Relaxed surfaces of Ni5Zn8 (I-43m)

Miller indices refer to the conventional cell with roughly a = 8.6 Å. A slab's termination, or an adsorbate's site, needn't be the most stable one. Unless it was free, the lattice is the bulk crystal's, which may come from another functional.

A (110) slab (20 Ni and 32 Zn atoms), relaxed in RPBE:
52
Lattice="7.6433 0 0 -2.5478 7.2062 0 0 0 24.8216" pbc="T T F"
Zn 3.079 1.273 7.042
Zn 0.174 3.328 7.042
Zn 2.725 3.853 7.13
Zn 5.314 3.743 7.153
Zn 1.757 6.258 7.153
Ni 5.697 1.235 7.269
Ni -0.735 5.783 7.269
Ni 4.211 5.956 7.334
Zn 0.526 0.744 7.711
Zn 4.263 2.2 9.208
Ni 1.76 2.489 9.193
Ni 6.764 2.458 9.242
Zn 0.653 4.752 9.208
Ni 0.063 7.197 9.242
Zn 5.676 5.495 9.332
Zn 3.289 7.183 9.332
Ni 3.302 4.669 9.437
Zn 0.539 0.763 10.548
Zn 5.28 3.656 11.165
Zn 1.687 6.197 11.165
Zn 3.034 1.315 11.361
Zn 0.229 3.299 11.361
Ni 4.226 5.977 11.426
Ni 5.862 1.249 11.501
Ni -0.776 5.943 11.501
Zn 2.738 3.872 11.711
Zn 0.19 0.269 13.111
Ni 4.319 2.34 13.321
Ni 0.767 4.852 13.321
Ni 1.678 2.374 13.395
Zn 5.582 4.918 13.46
Zn 2.776 6.902 13.46
Zn 2.733 0.053 13.657
Zn -0.861 2.594 13.657
Zn 3.087 4.366 14.274
Ni 0.754 1.066 15.384
Zn 3.129 1.892 15.49
Zn 0.741 3.58 15.49
Zn 5.748 1.149 15.613
Ni 5.158 3.594 15.58
Zn -0.833 5.803 15.613
Ni 1.669 6.061 15.58
Ni 4.308 6.092 15.628
Zn 3.074 4.347 17.111
Ni 1.664 2.353 17.488
Ni 4.361 2.179 17.553
Ni 0.601 4.838 17.553
Zn 2.767 0.14 17.669
Zn 0.177 0.25 17.692
Zn -0.79 2.655 17.669
Zn 5.627 4.876 17.779
Zn 2.722 6.931 17.779

A (110) slab with H added as an adsorbate (1 H, 20 Ni and 32 Zn atoms), relaxed in RPBE with the first 35 atoms held:
53
Lattice="7.6433 0 0 -2.5478 7.2062 0 0 0 24.8216" pbc="T T F"
Zn 3.079 1.273 5.792
Zn 0.174 3.328 5.792
Zn 5.314 3.743 5.903
Zn 2.725 3.853 5.88
Zn 1.757 6.258 5.903
Ni 5.697 1.235 6.019
Ni -0.735 5.783 6.019
Ni 4.211 5.956 6.084
Zn 0.526 0.744 6.461
Ni 1.76 2.489 7.943
Zn 4.263 2.2 7.958
Ni 6.764 2.458 7.992
Zn 0.653 4.752 7.958
Ni 0.063 7.197 7.992
Zn 5.676 5.495 8.082
Zn 3.289 7.183 8.082
Ni 3.302 4.669 8.187
Zn 0.539 0.763 9.298
Zn 5.28 3.656 9.915
Zn 1.687 6.197 9.915
Zn 3.034 1.315 10.111
Zn 0.229 3.299 10.111
Ni 4.226 5.977 10.176
Ni 5.862 1.249 10.251
Ni -0.776 5.943 10.251
Zn 2.738 3.872 10.461
Zn 0.19 0.269 11.861
Ni 4.319 2.34 12.071
Ni 1.678 2.374 12.145
Ni 0.767 4.852 12.071
Zn 5.582 4.918 12.21
Zn 2.776 6.902 12.21
Zn 2.733 0.053 12.407
Zn -0.861 2.594 12.407
Zn 3.087 4.366 13.024
Ni 0.777 1.052 14.151
Zn 3.117 1.911 14.248
Zn 0.748 3.574 14.225
Zn -0.823 5.77 14.322
Ni 1.657 6.061 14.307
Zn 5.744 1.141 14.367
Ni 5.172 3.595 14.357
Ni 4.303 6.096 14.366
Zn 3.115 4.33 15.834
Zn 2.656 0.138 16.332
Ni 4.352 2.125 16.31
Ni 1.615 2.401 16.288
Ni 0.654 4.841 16.33
Zn 0.047 0.327 16.437
Zn -0.853 2.737 16.358
Zn 5.649 5.014 16.507
Zn 2.614 6.879 16.531
H 1.047 3.575 17.305

A (110) slab with H added as an adsorbate (1 H, 20 Ni and 32 Zn atoms), relaxed in RPBE with the first 35 atoms held:
53
Lattice="7.6433 0 0 -2.5478 7.2062 0 0 0 24.8216" pbc="T T F"
Zn 3.079 1.273 5.792
Zn 0.174 3.328 5.792
Zn 5.314 3.743 5.903
Zn 2.725 3.853 5.88
Zn 1.757 6.258 5.903
Ni 5.697 1.235 6.019
Ni -0.735 5.783 6.019
Ni 4.211 5.956 6.084
Zn 0.526 0.744 6.461
Ni 1.76 2.489 7.943
Zn 4.263 2.2 7.958
Ni 6.764 2.458 7.992
Zn 0.653 4.752 7.958
Ni 0.063 7.197 7.992
Zn 5.676 5.495 8.082
Zn 3.289 7.183 8.082
Ni 3.302 4.669 8.187
Zn 0.539 0.763 9.298
Zn 5.28 3.656 9.915
Zn 1.687 6.197 9.915
Zn 3.034 1.315 10.111
Zn 0.229 3.299 10.111
Ni 4.226 5.977 10.176
Ni 5.862 1.249 10.251
Ni -0.776 5.943 10.251
Zn 2.738 3.872 10.461
Zn 0.19 0.269 11.861
Ni 4.319 2.34 12.071
Ni 1.678 2.374 12.145
Ni 0.767 4.852 12.071
Zn 5.582 4.918 12.21
Zn 2.776 6.902 12.21
Zn 2.733 0.053 12.407
Zn -0.861 2.594 12.407
Zn 3.087 4.366 13.024
Ni 0.761 1.076 14.16
Zn 3.127 1.893 14.233
Zn 0.742 3.579 14.233
Zn 5.734 1.154 14.345
Ni 5.149 3.592 14.333
Zn -0.824 5.791 14.345
Ni 1.671 6.052 14.333
Ni 4.307 6.091 14.4
Zn 3.095 4.377 15.832
Ni 4.348 2.176 16.325
Ni 1.678 2.373 16.259
Ni 0.602 4.824 16.325
Zn 2.762 0.127 16.366
Zn 0.184 0.26 16.448
Zn -0.801 2.647 16.366
Zn 5.663 4.896 16.515
Zn 2.729 6.972 16.515
H 2.374 3.357 17.265

A (110) slab with OH added as an adsorbate (1 H, 20 Ni, 1 O and 32 Zn atoms), relaxed in RPBE with the first 35 atoms held:
54
Lattice="7.6433 0 0 -2.5478 7.2062 0 0 0 24.8216" pbc="T T F"
Zn 3.079 1.273 5.792
Zn 0.174 3.328 5.792
Zn 5.314 3.743 5.903
Zn 2.725 3.853 5.88
Zn 1.757 6.258 5.903
Ni 5.697 1.235 6.019
Ni -0.735 5.783 6.019
Ni 4.211 5.956 6.084
Zn 0.526 0.744 6.461
Ni 1.76 2.489 7.943
Zn 4.263 2.2 7.958
Ni 6.764 2.458 7.992
Zn 0.653 4.752 7.958
Ni 0.063 7.197 7.992
Zn 5.676 5.495 8.082
Zn 3.289 7.183 8.082
Ni 3.302 4.669 8.187
Zn 0.539 0.763 9.298
Zn 5.28 3.656 9.915
Zn 1.687 6.197 9.915
Zn 3.034 1.315 10.111
Zn 0.229 3.299 10.111
Ni 4.226 5.977 10.176
Ni 5.862 1.249 10.251
Ni -0.776 5.943 10.251
Zn 2.738 3.872 10.461
Zn 0.19 0.269 11.861
Ni 4.319 2.34 12.071
Ni 1.678 2.374 12.145
Ni 0.767 4.852 12.071
Zn 5.582 4.918 12.21
Zn 2.776 6.902 12.21
Zn 2.733 0.053 12.407
Zn -0.861 2.594 12.407
Zn 3.087 4.366 13.024
Ni 0.754 1.057 14.118
Zn 3.146 1.881 14.231
Zn 0.727 3.589 14.231
Ni 5.168 3.611 14.334
Ni 1.685 6.074 14.334
Ni 4.317 6.102 14.346
Zn 5.768 1.138 14.414
Zn -0.846 5.811 14.413
Zn 3.052 4.312 15.743
Ni 1.677 2.366 16.229
Ni 4.393 2.192 16.301
Ni 0.608 4.869 16.301
Zn 2.798 0.183 16.416
Zn 0.237 0.335 16.381
Zn -0.755 2.698 16.422
Zn 5.591 4.789 16.589
Zn 2.654 6.865 16.589
O 4.4 6.215 17.712
H 4.537 6.407 18.658

A (110) slab with OH added as an adsorbate (1 H, 20 Ni, 1 O and 32 Zn atoms), relaxed in RPBE with the first 35 atoms held:
54
Lattice="7.6433 0 0 -2.5478 7.2062 0 0 0 24.8216" pbc="T T F"
Zn 3.079 1.273 5.792
Zn 0.174 3.328 5.792
Zn 5.314 3.743 5.903
Zn 2.725 3.853 5.88
Zn 1.757 6.258 5.903
Ni 5.697 1.235 6.019
Ni -0.735 5.783 6.019
Ni 4.211 5.956 6.084
Zn 0.526 0.744 6.461
Ni 1.76 2.489 7.943
Zn 4.263 2.2 7.958
Ni 6.764 2.458 7.992
Zn 0.653 4.752 7.958
Ni 0.063 7.197 7.992
Zn 5.676 5.495 8.082
Zn 3.289 7.183 8.082
Ni 3.302 4.669 8.187
Zn 0.539 0.763 9.298
Zn 5.28 3.656 9.915
Zn 1.687 6.197 9.915
Zn 3.034 1.315 10.111
Zn 0.229 3.299 10.111
Ni 4.226 5.977 10.176
Ni 5.862 1.249 10.251
Ni -0.776 5.943 10.251
Zn 2.738 3.872 10.461
Zn 0.19 0.269 11.861
Ni 4.319 2.34 12.071
Ni 1.678 2.374 12.145
Ni 0.767 4.852 12.071
Zn 5.582 4.918 12.21
Zn 2.776 6.902 12.21
Zn 2.733 0.053 12.407
Zn -0.861 2.594 12.407
Zn 3.087 4.366 13.024
Ni 0.695 1.058 14.206
Zn 3.104 1.879 14.214
Zn 0.785 3.599 14.209
Ni 5.155 3.552 14.289
Zn -0.82 5.794 14.323
Zn 5.716 1.079 14.408
Ni 1.691 6.095 14.351
Ni 4.336 6.063 14.449
Zn 3.063 4.333 15.81
Ni 1.66 2.378 16.235
Zn -0.764 2.694 16.199
Zn 2.717 0.18 16.344
Ni 4.339 2.229 16.259
Ni 0.598 4.872 16.289
Zn 5.65 4.825 16.445
Zn 0.187 0.28 16.54
Zn 2.548 6.801 16.626
O 3.969 6.957 18.012
H 6.358 0.468 18.65

A (110) slab with OH added as an adsorbate (1 H, 20 Ni, 1 O and 32 Zn atoms), relaxed in RPBE with the first 35 atoms held:
54
Lattice="7.6433 0 0 -2.5478 7.2062 0 0 0 24.8216" pbc="T T F"
Zn 3.079 1.273 5.792
Zn 0.174 3.328 5.792
Zn 5.314 3.743 5.903
Zn 2.725 3.853 5.88
Zn 1.757 6.258 5.903
Ni 5.697 1.235 6.019
Ni -0.735 5.783 6.019
Ni 4.211 5.956 6.084
Zn 0.526 0.744 6.461
Ni 1.76 2.489 7.943
Zn 4.263 2.2 7.958
Ni 6.764 2.458 7.992
Zn 0.653 4.752 7.958
Ni 0.063 7.197 7.992
Zn 5.676 5.495 8.082
Zn 3.289 7.183 8.082
Ni 3.302 4.669 8.187
Zn 0.539 0.763 9.298
Zn 5.28 3.656 9.915
Zn 1.687 6.197 9.915
Zn 3.034 1.315 10.111
Zn 0.229 3.299 10.111
Ni 4.226 5.977 10.176
Ni 5.862 1.249 10.251
Ni -0.776 5.943 10.251
Zn 2.738 3.872 10.461
Zn 0.19 0.269 11.861
Ni 4.319 2.34 12.071
Ni 1.678 2.374 12.145
Ni 0.767 4.852 12.071
Zn 5.582 4.918 12.21
Zn 2.776 6.902 12.21
Zn 2.733 0.053 12.407
Zn -0.861 2.594 12.407
Zn 3.087 4.366 13.024
Ni 0.811 1.03 14.132
Zn 0.798 3.563 14.205
Zn 3.18 1.923 14.265
Ni 5.152 3.572 14.348
Zn -0.837 5.685 14.277
Ni 1.666 6.094 14.334
Zn 5.743 1.123 14.416
Ni 4.292 6.088 14.438
Zn 3.111 4.236 15.855
Zn 2.646 0.084 16.133
Ni 1.607 2.322 16.225
Zn -0.783 2.8 16.278
Ni 0.648 4.852 16.269
Zn 0.094 0.298 16.391
Ni 4.421 2.161 16.428
Zn 5.618 4.971 16.528
Zn 2.643 6.644 16.613
O 4.748 0.905 17.935
H 5.501 1.187 18.482
